Relaxed structures from a DFT study of B2H6 adsorbed on bare RuAl(110)

They can include metastable forms and reference structures, such as a clean host or a free molecule. Learned potentials proposed many of the starting structures, and made any amorphous part.

A slab (32 Al, 2 B, 6 H and 32 Ru atoms), relaxed in r2SCAN+rVV10 with the first 32 atoms held:
72
Lattice="11.9071 0 0 -5.9535 8.4196 0 0 0 27" pbc="T T F"
Al 1.488 0 5
Al 4.465 0 5
Al 7.442 0 5
Al 10.419 0 5
Ru 0 2.105 5
Ru 2.977 2.105 5
Ru 5.954 2.105 5
Ru 8.93 2.105 5
Al -1.488 4.21 5
Al 1.488 4.21 5
Al 4.465 4.21 5
Al 7.442 4.21 5
Ru -2.977 6.315 5
Ru 0 6.315 5
Ru 2.977 6.315 5
Ru 5.954 6.315 5
Ru 0 0 7.105
Ru 2.977 0 7.105
Ru 5.954 0 7.105
Ru 8.93 0 7.105
Al -1.488 2.105 7.105
Al 1.488 2.105 7.105
Al 4.465 2.105 7.105
Al 7.442 2.105 7.105
Ru -2.977 4.21 7.105
Ru 0 4.21 7.105
Ru 2.977 4.21 7.105
Ru 5.954 4.21 7.105
Al -4.465 6.315 7.105
Al -1.488 6.315 7.105
Al 1.488 6.315 7.105
Al 4.465 6.315 7.105
Al 1.464 0.005 9.225
Al 4.485 0.003 9.183
Al 7.446 0.002 9.192
Al 10.419 0.005 9.189
Ru -0.004 2.115 9.197
Ru 2.97 2.095 9.197
Ru 5.955 2.111 9.191
Ru 8.931 2.107 9.184
Al -1.493 4.223 9.186
Al 1.493 4.215 9.186
Al 4.458 4.205 9.185
Al 7.448 4.209 9.175
Ru -2.984 6.329 9.207
Ru 0.001 6.316 9.195
Ru 2.977 6.316 9.188
Ru 5.958 6.306 9.211
Ru 2.96 0.014 11.345
Al -1.479 2.137 11.265
Al 1.47 2.12 11.288
Al 4.455 2.071 11.299
Al 7.465 2.061 11.281
Ru 5.968 4.135 11.259
Ru 0.004 4.244 11.271
Ru 2.981 4.215 11.277
Ru 8.917 4.202 11.266
Al -1.51 6.339 11.311
Al 1.509 6.334 11.295
Al 4.482 6.299 11.276
Al 7.424 6.305 11.319
Ru 0.021 8.409 11.276
Ru 3.012 8.416 11.316
Ru -5.93 8.41 11.444
H 10.431 0.415 12.327
B 1.486 0.222 13.085
H 7.049 6.065 13.15
H -3.106 8.41 13.058
B 6.413 7.154 13.251
H 1.364 1.177 13.811
H 5.491 6.96 13.99
H -4.609 7.714 14.046

A slab (32 Al, 2 B, 6 H and 32 Ru atoms), relaxed in r2SCAN+rVV10 with the first 32 atoms held:
72
Lattice="11.9071 0 0 -5.9535 8.4196 0 0 0 27" pbc="T T F"
Al 1.488 0 5
Al 4.465 0 5
Al 7.442 0 5
Al 10.419 0 5
Ru 0 2.105 5
Ru 2.977 2.105 5
Ru 5.954 2.105 5
Ru 8.93 2.105 5
Al -1.488 4.21 5
Al 1.488 4.21 5
Al 4.465 4.21 5
Al 7.442 4.21 5
Ru -2.977 6.315 5
Ru 0 6.315 5
Ru 2.977 6.315 5
Ru 5.954 6.315 5
Ru 0 0 7.105
Ru 2.977 0 7.105
Ru 5.954 0 7.105
Ru 8.93 0 7.105
Al -1.488 2.105 7.105
Al 1.488 2.105 7.105
Al 4.465 2.105 7.105
Al 7.442 2.105 7.105
Ru -2.977 4.21 7.105
Ru 0 4.21 7.105
Ru 2.977 4.21 7.105
Ru 5.954 4.21 7.105
Al -4.465 6.315 7.105
Al -1.488 6.315 7.105
Al 1.488 6.315 7.105
Al 4.465 6.315 7.105
Al 7.436 0.001 9.175
Al 10.426 0.005 9.185
Ru 0.006 2.116 9.197
Ru 2.98 2.096 9.197
Ru 5.953 2.103 9.185
Ru 8.929 2.099 9.191
Al -1.509 4.207 9.183
Al 1.513 4.206 9.225
Al 4.465 4.206 9.189
Al 7.439 4.208 9.192
Ru -2.978 6.314 9.195
Ru 0.007 6.301 9.207
Ru 2.972 6.324 9.211
Ru 5.953 6.314 9.188
Al -4.469 8.415 9.186
Al -1.484 8.408 9.186
Ru 5.967 0.008 11.266
Ru 8.915 0.076 11.259
Al -1.479 2.138 11.299
Al 1.507 2.091 11.289
Al 4.455 2.072 11.266
Al 7.419 2.15 11.281
Ru 0.016 4.196 11.344
Ru 5.917 4.213 11.316
Ru 8.909 4.22 11.277
Al -1.468 6.291 11.311
Al 1.506 6.324 11.318
Al 4.449 6.332 11.276
Al 7.421 6.295 11.295
Ru -2.982 8.385 11.272
Ru 5.951 8.415 11.278
Ru 2.953 4.221 11.446
H 4.454 3.791 12.328
B 1.486 3.985 13.083
H 0.124 4.218 13.056
H 1.877 6.563 13.151
B 2.513 5.474 13.253
H 1.607 3.031 13.81
H 1.627 4.913 14.046
H 3.435 5.664 13.994

A slab (32 Al, 2 B, 6 H and 32 Ru atoms), relaxed in r2SCAN+rVV10 with the first 32 atoms held:
72
Lattice="11.9071 0 0 -5.9535 8.4196 0 0 0 27" pbc="T T F"
Al 1.488 0 5
Al 4.465 0 5
Al 7.442 0 5
Al 10.419 0 5
Ru 0 2.105 5
Ru 2.977 2.105 5
Ru 5.954 2.105 5
Ru 8.93 2.105 5
Al -1.488 4.21 5
Al 1.488 4.21 5
Al 4.465 4.21 5
Al 7.442 4.21 5
Ru -2.977 6.315 5
Ru 0 6.315 5
Ru 2.977 6.315 5
Ru 5.954 6.315 5
Ru 0 0 7.105
Ru 2.977 0 7.105
Ru 5.954 0 7.105
Ru 8.93 0 7.105
Al -1.488 2.105 7.105
Al 1.488 2.105 7.105
Al 4.465 2.105 7.105
Al 7.442 2.105 7.105
Ru -2.977 4.21 7.105
Ru 0 4.21 7.105
Ru 2.977 4.21 7.105
Ru 5.954 4.21 7.105
Al -4.465 6.315 7.105
Al -1.488 6.315 7.105
Al 1.488 6.315 7.105
Al 4.465 6.315 7.105
Al 1.486 0.002 9.185
Al 4.467 0.008 9.181
Al 7.44 0.003 9.187
Ru 0.002 2.103 9.18
Ru 2.969 2.118 9.197
Ru 5.962 2.124 9.195
Ru 8.93 2.097 9.182
Al -1.49 4.214 9.189
Al 1.479 4.212 9.215
Al 4.462 4.213 9.234
Al 7.464 4.209 9.208
Ru -2.975 6.323 9.182
Ru -0.002 6.318 9.181
Ru 2.97 6.301 9.206
Ru 5.962 6.296 9.201
Al 4.469 8.411 9.184
Al 4.459 2.088 11.235
Ru 0.004 0.007 11.281
Ru 5.941 0.016 11.277
Ru 8.937 0.018 11.275
Al -1.48 2.096 11.267
Al 1.48 2.104 11.273
Al 7.448 2.1 11.281
Ru -2.937 4.205 11.313
Ru -0.037 4.217 11.316
Al -4.456 6.336 11.263
Al -1.489 6.333 11.267
Al 4.463 6.343 11.257
Al 1.47 6.364 11.261
Ru -2.975 8.419 11.278
Ru 3.007 4.22 11.528
Ru 5.954 4.207 11.523
H 1.429 4.659 12.238
H 7.489 4.588 12.277
B 4.422 4.185 13.03
H 3.104 3.985 13.241
B 5.792 4.16 13.802
H 4.92 3.231 14.014
H 4.859 5.063 14.024
H 6.601 4.202 14.657

A slab (32 Al, 2 B, 6 H and 32 Ru atoms), relaxed in r2SCAN+rVV10 with the first 32 atoms held:
72
Lattice="11.9071 0 0 -5.9535 8.4196 0 0 0 27" pbc="T T F"
Al 1.488 0 5
Al 4.465 0 5
Al 7.442 0 5
Al 10.419 0 5
Ru 0 2.105 5
Ru 2.977 2.105 5
Ru 5.954 2.105 5
Ru 8.93 2.105 5
Al -1.488 4.21 5
Al 1.488 4.21 5
Al 4.465 4.21 5
Al 7.442 4.21 5
Ru -2.977 6.315 5
Ru 0 6.315 5
Ru 2.977 6.315 5
Ru 5.954 6.315 5
Ru 0 0 7.105
Ru 2.977 0 7.105
Ru 5.954 0 7.105
Ru 8.93 0 7.105
Al -1.488 2.105 7.105
Al 1.488 2.105 7.105
Al 4.465 2.105 7.105
Al 7.442 2.105 7.105
Ru -2.977 4.21 7.105
Ru 0 4.21 7.105
Ru 2.977 4.21 7.105
Ru 5.954 4.21 7.105
Al -4.465 6.315 7.105
Al -1.488 6.315 7.105
Al 1.488 6.315 7.105
Al 4.465 6.315 7.105
Al 1.49 0.001 9.187
Al 4.462 0.005 9.186
Ru -0.004 2.097 9.182
Ru 2.971 2.122 9.201
Ru 5.958 2.113 9.204
Ru 8.93 2.102 9.179
Al -1.486 4.21 9.192
Al 1.466 4.208 9.201
Al 4.471 4.208 9.222
Al 7.455 4.213 9.205
Ru -2.973 6.318 9.18
Ru 0.001 6.323 9.181
Ru 2.974 6.297 9.205
Ru 5.957 6.303 9.206
Al 1.492 8.417 9.182
Al 4.463 8.414 9.186
Ru -0.01 0.022 11.285
Ru 2.983 0 11.285
Ru 8.921 0.016 11.277
Al 1.481 2.081 11.264
Al 4.467 2.072 11.262
Al 7.446 2.108 11.27
Al 10.408 2.103 11.27
Ru -2.942 4.217 11.319
Ru -0.032 4.204 11.318
Al -1.485 6.324 11.27
Al 1.486 6.309 11.279
Al -4.454 6.355 11.252
Al 4.462 6.354 11.277
Ru 0.012 8.401 11.272
Ru 2.996 4.204 11.499
Ru 5.925 4.229 11.493
H 1.458 3.868 12.278
H 7.475 4.649 12.251
B 4.482 4.411 12.892
H 5.745 3.777 13.107
B 3.022 4.445 13.806
H 4.31 4.653 14.178
H 2.546 5.467 14.207
H 2.756 3.441 14.406

A slab (32 Al, 2 B, 6 H and 32 Ru atoms), relaxed in rev-vdW-DF2 with the first 32 atoms held:
72
Lattice="11.9714 0 0 -5.9857 8.465 0 0 0 27.1458" pbc="T T F"
Al 1.496 0 5.027
Al 4.489 0 5.027
Al 7.482 0 5.027
Al 10.475 0 5.027
Ru 0 2.116 5.027
Ru 2.993 2.116 5.027
Ru 5.986 2.116 5.027
Ru 8.978 2.116 5.027
Al -1.496 4.233 5.027
Al 1.496 4.233 5.027
Al 4.489 4.233 5.027
Al 7.482 4.233 5.027
Ru -2.993 6.349 5.027
Ru 0 6.349 5.027
Ru 2.993 6.349 5.027
Ru 5.986 6.349 5.027
Ru 0 0 7.143
Ru 2.993 0 7.143
Ru 5.986 0 7.143
Ru 8.978 0 7.143
Al -1.496 2.116 7.143
Al 1.496 2.116 7.143
Al 4.489 2.116 7.143
Al 7.482 2.116 7.143
Ru -2.993 4.233 7.143
Ru 0 4.233 7.143
Ru 2.993 4.233 7.143
Ru 5.986 4.233 7.143
Al -4.489 6.349 7.143
Al -1.496 6.349 7.143
Al 1.496 6.349 7.143
Al 4.489 6.349 7.143
Al 1.494 0.008 9.226
Al 4.489 0.008 9.225
Ru -0.012 2.122 9.229
Ru 5.998 2.12 9.23
Ru 8.979 2.112 9.236
Al -1.506 4.233 9.237
Al 7.491 4.232 9.237
Ru -0.012 6.344 9.23
Ru 5.998 6.343 9.229
Ru -2.993 6.353 9.236
Al 1.497 8.456 9.225
Al 4.492 8.457 9.226
Ru 2.993 2.138 9.26
Al 1.506 4.233 9.273
Al 4.479 4.232 9.273
Ru 2.993 6.326 9.26
Ru 0 0 11.327
Ru 5.986 -0.001 11.318
Ru 8.981 0.001 11.313
Al 1.463 2.108 11.318
Al 4.521 2.105 11.322
Ru -2.993 4.232 11.339
Ru -0.03 4.235 11.328
Ru 6.016 4.229 11.328
Al 1.466 6.359 11.322
Al 4.523 6.357 11.317
Ru -2.995 8.464 11.312
Al 7.489 2.111 11.374
Al 10.47 2.113 11.372
Al -4.484 6.352 11.372
Al -1.504 6.352 11.374
Ru 2.993 4.232 11.564
H 2.971 3.148 13.189
H 3.018 5.315 13.191
B 3.003 4.231 13.789
H 4.006 4.209 14.662
H 2.015 4.251 14.679
B 3.018 4.228 15.533
H 3.001 3.178 16.103
H 3.046 5.277 16.106

A slab (32 Al, 2 B, 6 H and 32 Ru atoms), relaxed in vdW-DF2 with the first 32 atoms held:
72
Lattice="12.2309 0 0 -6.1155 8.6486 0 0 0 27.7344" pbc="T T F"
Al 1.528 0 5.136
Al 4.586 0 5.136
Al 7.644 0 5.136
Al 10.702 0 5.136
Ru 0 2.162 5.136
Ru 3.058 2.162 5.136
Ru 6.116 2.162 5.136
Ru 9.173 2.162 5.136
Al -1.529 4.324 5.136
Al 1.529 4.324 5.136
Al 4.586 4.324 5.136
Al 7.644 4.324 5.136
Ru -3.058 6.487 5.136
Ru 0 6.487 5.136
Ru 3.058 6.487 5.136
Ru 6.116 6.487 5.136
Ru 0 0 7.298
Ru 3.058 0 7.298
Ru 6.116 0 7.298
Ru 9.173 0 7.298
Al -1.528 2.162 7.298
Al 1.529 2.162 7.298
Al 4.586 2.162 7.298
Al 7.644 2.162 7.298
Ru -3.058 4.324 7.298
Ru 0 4.324 7.298
Ru 3.058 4.324 7.298
Ru 6.116 4.324 7.298
Al -4.586 6.487 7.298
Al -1.528 6.487 7.298
Al 1.529 6.487 7.298
Al 4.586 6.487 7.298
Al 1.524 0.003 9.429
Al 4.592 0.002 9.429
Ru -0.003 2.168 9.435
Ru 3.058 2.167 9.443
Ru 6.119 2.169 9.435
Ru 9.173 2.16 9.437
Al -1.537 4.324 9.428
Al 7.653 4.324 9.428
Ru -3.058 6.489 9.437
Ru -0.003 6.479 9.437
Ru 3.056 6.482 9.441
Ru 6.119 6.481 9.433
Al 1.524 8.646 9.43
Al 4.592 8.647 9.428
Al 1.545 4.323 9.455
Al 4.569 4.325 9.455
Ru -0.001 0.001 11.583
Ru 6.115 0 11.58
Ru 9.177 0.004 11.569
Al 1.523 2.163 11.593
Al 4.591 2.162 11.592
Al 7.647 2.154 11.616
Al 10.7 2.16 11.612
Ru -0.025 4.326 11.565
Ru 6.143 4.324 11.564
Ru 9.171 4.325 11.585
Al -4.585 6.493 11.613
Al -1.532 6.492 11.615
Al 1.527 6.489 11.598
Al 4.591 6.485 11.583
Ru -3.059 8.645 11.567
Ru 3.056 4.324 11.693
H 2.851 4.459 13.638
B 3.5 4.067 14.59
H 4.71 4.552 14.589
H 3.499 2.929 14.898
H 4.241 6.422 15.252
H 3.054 4.796 15.596
B 4.275 5.293 15.6
H 4.825 4.944 16.585

A slab (32 Al, 2 B, 6 H and 32 Ru atoms), relaxed in RPBE with the first 32 atoms held:
72
Lattice="12.0857 0 0 -6.0428 8.5458 0 0 0 27.405" pbc="T T F"
Al 1.51 0 5.075
Al 4.532 0 5.075
Al 7.554 0 5.075
Al 10.575 0 5.075
Ru 0 2.137 5.075
Ru 3.022 2.137 5.075
Ru 6.043 2.137 5.075
Ru 9.064 2.137 5.075
Al -1.51 4.273 5.075
Al 1.51 4.273 5.075
Al 4.532 4.273 5.075
Al 7.554 4.273 5.075
Ru -3.022 6.41 5.075
Ru 0 6.41 5.075
Ru 3.022 6.41 5.075
Ru 6.043 6.41 5.075
Ru 0 0 7.212
Ru 3.022 0 7.212
Ru 6.043 0 7.212
Ru 9.064 0 7.212
Al -1.51 2.137 7.212
Al 1.51 2.137 7.212
Al 4.532 2.137 7.212
Al 7.554 2.137 7.212
Ru -3.022 4.273 7.212
Ru 0 4.273 7.212
Ru 3.022 4.273 7.212
Ru 6.043 4.273 7.212
Al -4.532 6.41 7.212
Al -1.51 6.41 7.212
Al 1.51 6.41 7.212
Al 4.532 6.41 7.212
Al 1.507 0.008 9.32
Al 4.533 0.008 9.32
Ru -0.01 2.144 9.313
Ru 6.054 2.142 9.313
Ru 9.065 2.131 9.317
Ru 3.021 2.157 9.344
Al -1.522 4.274 9.332
Al 7.565 4.273 9.332
Ru -3.022 6.416 9.317
Ru -0.011 6.405 9.314
Ru 3.022 6.39 9.344
Ru 6.054 6.403 9.312
Al 1.51 8.539 9.32
Al 4.536 8.539 9.32
Al 1.522 4.274 9.368
Al 4.52 4.273 9.368
Ru 0 0.001 11.443
Ru 3.019 0 11.427
Ru 6.043 0.001 11.435
Ru 9.067 0.002 11.427
Al 1.481 2.134 11.411
Al 4.561 2.13 11.413
Ru -0.03 4.277 11.442
Ru 6.073 4.271 11.441
Al 1.483 6.417 11.414
Al 4.563 6.415 11.41
Al 7.562 2.134 11.455
Al 10.57 2.135 11.454
Ru -3.021 4.274 11.458
Al -4.527 6.413 11.454
Al -1.519 6.414 11.455
Ru 3.023 4.274 11.702
H 3.001 3.191 13.353
H 3.044 5.359 13.353
B 3.054 4.274 13.95
H 4.076 4.255 14.812
H 2.084 4.293 14.872
B 3.106 4.275 15.707
H 3.104 3.225 16.283
H 3.144 5.327 16.279

A slab (32 Al and 32 Ru atoms), relaxed in RPBE with the first 32 atoms held:
64
Lattice="12.0857 0 0 -6.0428 8.5458 0 0 0 27.405" pbc="T T F"
Al 1.51 0 5.075
Al 4.532 0 5.075
Al 7.554 0 5.075
Al 10.575 0 5.075
Ru 0 2.137 5.075
Ru 3.022 2.137 5.075
Ru 6.043 2.137 5.075
Ru 9.064 2.137 5.075
Al -1.51 4.273 5.075
Al 1.51 4.273 5.075
Al 4.532 4.273 5.075
Al 7.554 4.273 5.075
Ru -3.022 6.41 5.075
Ru 0 6.41 5.075
Ru 3.022 6.41 5.075
Ru 6.043 6.41 5.075
Ru 0 0 7.212
Ru 3.022 0 7.212
Ru 6.043 0 7.212
Ru 9.064 0 7.212
Al -1.51 2.137 7.212
Al 1.51 2.137 7.212
Al 4.532 2.137 7.212
Al 7.554 2.137 7.212
Ru -3.022 4.273 7.212
Ru 0 4.273 7.212
Ru 3.022 4.273 7.212
Ru 6.043 4.273 7.212
Al -4.532 6.41 7.212
Al -1.51 6.41 7.212
Al 1.51 6.41 7.212
Al 4.532 6.41 7.212
Al 1.51 0 9.326
Al 4.532 0 9.326
Al 7.554 0 9.326
Al 10.574 0 9.326
Ru 0 2.137 9.325
Ru 3.022 2.137 9.325
Ru 6.043 2.137 9.325
Ru 9.064 2.137 9.325
Al -1.51 4.273 9.326
Al 1.51 4.273 9.326
Al 4.532 4.273 9.326
Al 7.554 4.273 9.326
Ru -3.022 6.41 9.325
Ru 0 6.41 9.325
Ru 3.022 6.41 9.325
Ru 6.043 6.41 9.325
Ru 0 0.001 11.445
Ru 3.022 0.001 11.446
Ru 6.042 0.001 11.445
Ru 9.064 0.001 11.446
Ru -3.022 4.274 11.445
Ru 0 4.273 11.446
Ru 3.022 4.274 11.445
Ru 6.043 4.274 11.446
Al -1.511 2.138 11.455
Al 1.51 2.138 11.454
Al 4.532 2.138 11.454
Al 7.554 2.137 11.454
Al -4.532 6.411 11.454
Al -1.51 6.41 11.454
Al 1.51 6.411 11.455
Al 4.532 6.411 11.455

A slab (32 Al, 2 B, 6 H and 32 Ru atoms), relaxed in rev-vdW-DF2 with the first 32 atoms held:
72
Lattice="11.9714 0 0 -5.9857 8.465 0 0 0 27.1458" pbc="T T F"
Al 1.496 0 5.027
Al 4.489 0 5.027
Al 7.482 0 5.027
Al 10.475 0 5.027
Ru 0 2.116 5.027
Ru 2.993 2.116 5.027
Ru 5.986 2.116 5.027
Ru 8.978 2.116 5.027
Al -1.496 4.233 5.027
Al 1.496 4.233 5.027
Al 4.489 4.233 5.027
Al 7.482 4.233 5.027
Ru -2.993 6.349 5.027
Ru 0 6.349 5.027
Ru 2.993 6.349 5.027
Ru 5.986 6.349 5.027
Ru 0 0 7.143
Ru 2.993 0 7.143
Ru 5.986 0 7.143
Ru 8.978 0 7.143
Al -1.496 2.116 7.143
Al 1.496 2.116 7.143
Al 4.489 2.116 7.143
Al 7.482 2.116 7.143
Ru -2.993 4.233 7.143
Ru 0 4.233 7.143
Ru 2.993 4.233 7.143
Ru 5.986 4.233 7.143
Al -4.489 6.349 7.143
Al -1.496 6.349 7.143
Al 1.496 6.349 7.143
Al 4.489 6.349 7.143
Al 1.498 0.001 9.227
Al 4.486 0.006 9.226
Ru -0.004 2.109 9.23
Ru 2.986 2.137 9.248
Ru 8.979 2.115 9.227
Al -1.495 4.233 9.233
Al 1.479 4.231 9.249
Ru -2.988 6.351 9.229
Ru 0 6.355 9.23
Al 1.499 8.463 9.223
Al 4.488 8.458 9.227
Ru 5.99 2.128 9.252
Al 4.494 4.231 9.274
Al 7.491 4.235 9.253
Ru 2.99 6.328 9.253
Ru 5.99 6.334 9.255
Ru -0.01 0.023 11.323
Ru 8.968 0.018 11.314
Al 1.493 2.086 11.342
Al 4.489 2.079 11.336
Al -4.479 6.397 11.329
Ru 0.011 8.448 11.311
Ru -2.984 8.464 11.323
Al 7.484 2.117 11.352
Al 10.464 2.115 11.36
Ru -2.958 4.237 11.359
Ru -0.03 4.228 11.357
Al 1.495 6.348 11.362
Al -1.491 6.358 11.361
Al 4.486 6.398 11.351
Ru 5.956 4.251 11.544
Ru 3.012 4.229 11.553
H 1.461 3.896 12.343
H 7.52 4.669 12.313
B 4.505 4.457 12.952
H 5.751 3.807 13.178
B 3.041 4.497 13.865
H 4.334 4.734 14.234
H 2.547 5.524 14.253
H 2.786 3.493 14.483

A slab (32 Al, 2 B, 6 H and 32 Ru atoms), relaxed in vdW-DF2 with the first 32 atoms held:
72
Lattice="12.2309 0 0 -6.1155 8.6486 0 0 0 27.7344" pbc="T T F"
Al 1.528 0 5.136
Al 4.586 0 5.136
Al 7.644 0 5.136
Al 10.702 0 5.136
Ru 0 2.162 5.136
Ru 3.058 2.162 5.136
Ru 6.116 2.162 5.136
Ru 9.173 2.162 5.136
Al -1.529 4.324 5.136
Al 1.529 4.324 5.136
Al 4.586 4.324 5.136
Al 7.644 4.324 5.136
Ru -3.058 6.487 5.136
Ru 0 6.487 5.136
Ru 3.058 6.487 5.136
Ru 6.116 6.487 5.136
Ru 0 0 7.298
Ru 3.058 0 7.298
Ru 6.116 0 7.298
Ru 9.173 0 7.298
Al -1.528 2.162 7.298
Al 1.529 2.162 7.298
Al 4.586 2.162 7.298
Al 7.644 2.162 7.298
Ru -3.058 4.324 7.298
Ru 0 4.324 7.298
Ru 3.058 4.324 7.298
Ru 6.116 4.324 7.298
Al -4.586 6.487 7.298
Al -1.528 6.487 7.298
Al 1.529 6.487 7.298
Al 4.586 6.487 7.298
Al 1.531 0 9.426
Al 4.582 0.006 9.424
Ru -0.003 2.158 9.428
Ru 3.048 2.192 9.444
Ru 6.12 2.181 9.449
Ru 9.173 2.164 9.422
Al -1.526 4.324 9.44
Al 1.511 4.324 9.449
Ru -3.054 6.485 9.426
Ru 0 6.491 9.424
Al 1.532 8.646 9.422
Al 4.585 8.642 9.424
Al 4.592 4.322 9.491
Al 7.652 4.328 9.454
Ru 3.056 6.458 9.451
Ru 6.12 6.464 9.452
Ru -0.017 0.028 11.572
Ru 9.164 0.021 11.56
Al 1.534 2.108 11.574
Al 4.586 2.117 11.552
Al 7.642 2.161 11.588
Al 10.686 2.168 11.601
Ru -3.033 4.326 11.614
Ru -0.021 4.321 11.613
Al -1.52 6.486 11.599
Al 1.529 6.488 11.591
Al 4.582 6.545 11.576
Al -4.578 6.557 11.558
Ru -3.041 8.644 11.572
Ru 0.01 8.629 11.557
Ru 6.071 4.36 11.822
Ru 3.09 4.319 11.851
H 7.677 4.879 12.54
H 1.498 3.818 12.56
B 4.605 4.617 13.281
H 5.766 3.96 13.509
B 3.166 4.662 14.225
H 4.445 5.021 14.52
H 2.588 5.652 14.533
H 2.983 3.675 14.869

A slab (32 Al, 2 B, 6 H and 32 Ru atoms), relaxed in RPBE with the first 32 atoms held:
72
Lattice="12.0857 0 0 -6.0428 8.5458 0 0 0 27.405" pbc="T T F"
Al 1.51 0 5.075
Al 4.532 0 5.075
Al 7.554 0 5.075
Al 10.575 0 5.075
Ru 0 2.137 5.075
Ru 3.022 2.137 5.075
Ru 6.043 2.137 5.075
Ru 9.064 2.137 5.075
Al -1.51 4.273 5.075
Al 1.51 4.273 5.075
Al 4.532 4.273 5.075
Al 7.554 4.273 5.075
Ru -3.022 6.41 5.075
Ru 0 6.41 5.075
Ru 3.022 6.41 5.075
Ru 6.043 6.41 5.075
Ru 0 0 7.212
Ru 3.022 0 7.212
Ru 6.043 0 7.212
Ru 9.064 0 7.212
Al -1.51 2.137 7.212
Al 1.51 2.137 7.212
Al 4.532 2.137 7.212
Al 7.554 2.137 7.212
Ru -3.022 4.273 7.212
Ru 0 4.273 7.212
Ru 3.022 4.273 7.212
Ru 6.043 4.273 7.212
Al -4.532 6.41 7.212
Al -1.51 6.41 7.212
Al 1.51 6.41 7.212
Al 4.532 6.41 7.212
Al 1.512 0 9.322
Al 4.528 0.005 9.321
Ru -0.003 2.13 9.313
Ru 6.046 2.147 9.336
Ru 9.064 2.134 9.31
Ru 3.016 2.157 9.332
Al -1.509 4.273 9.329
Al 1.493 4.272 9.341
Al 7.565 4.275 9.343
Ru -3.018 6.412 9.311
Ru 0.001 6.416 9.312
Ru 3.02 6.39 9.338
Ru 6.046 6.394 9.339
Al 1.514 8.544 9.319
Al 4.531 8.54 9.322
Al 4.536 4.271 9.364
Ru -0.009 0.021 11.44
Ru 9.056 0.016 11.432
Al 1.506 2.11 11.43
Al 4.531 2.105 11.427
Al 7.557 2.137 11.438
Al 10.566 2.136 11.439
Al -1.506 6.416 11.438
Al 1.509 6.409 11.445
Al 4.528 6.447 11.448
Al -4.521 6.451 11.417
Ru -3.014 8.544 11.44
Ru 0.009 8.53 11.428
Ru -2.99 4.278 11.478
Ru -0.024 4.268 11.478
Ru 3.041 4.268 11.687
Ru 6.013 4.291 11.666
H 7.584 4.714 12.419
H 1.483 3.938 12.464
B 4.552 4.469 13.08
H 5.821 3.854 13.299
B 3.094 4.48 14.023
H 4.391 4.713 14.378
H 2.602 5.497 14.44
H 2.853 3.461 14.624
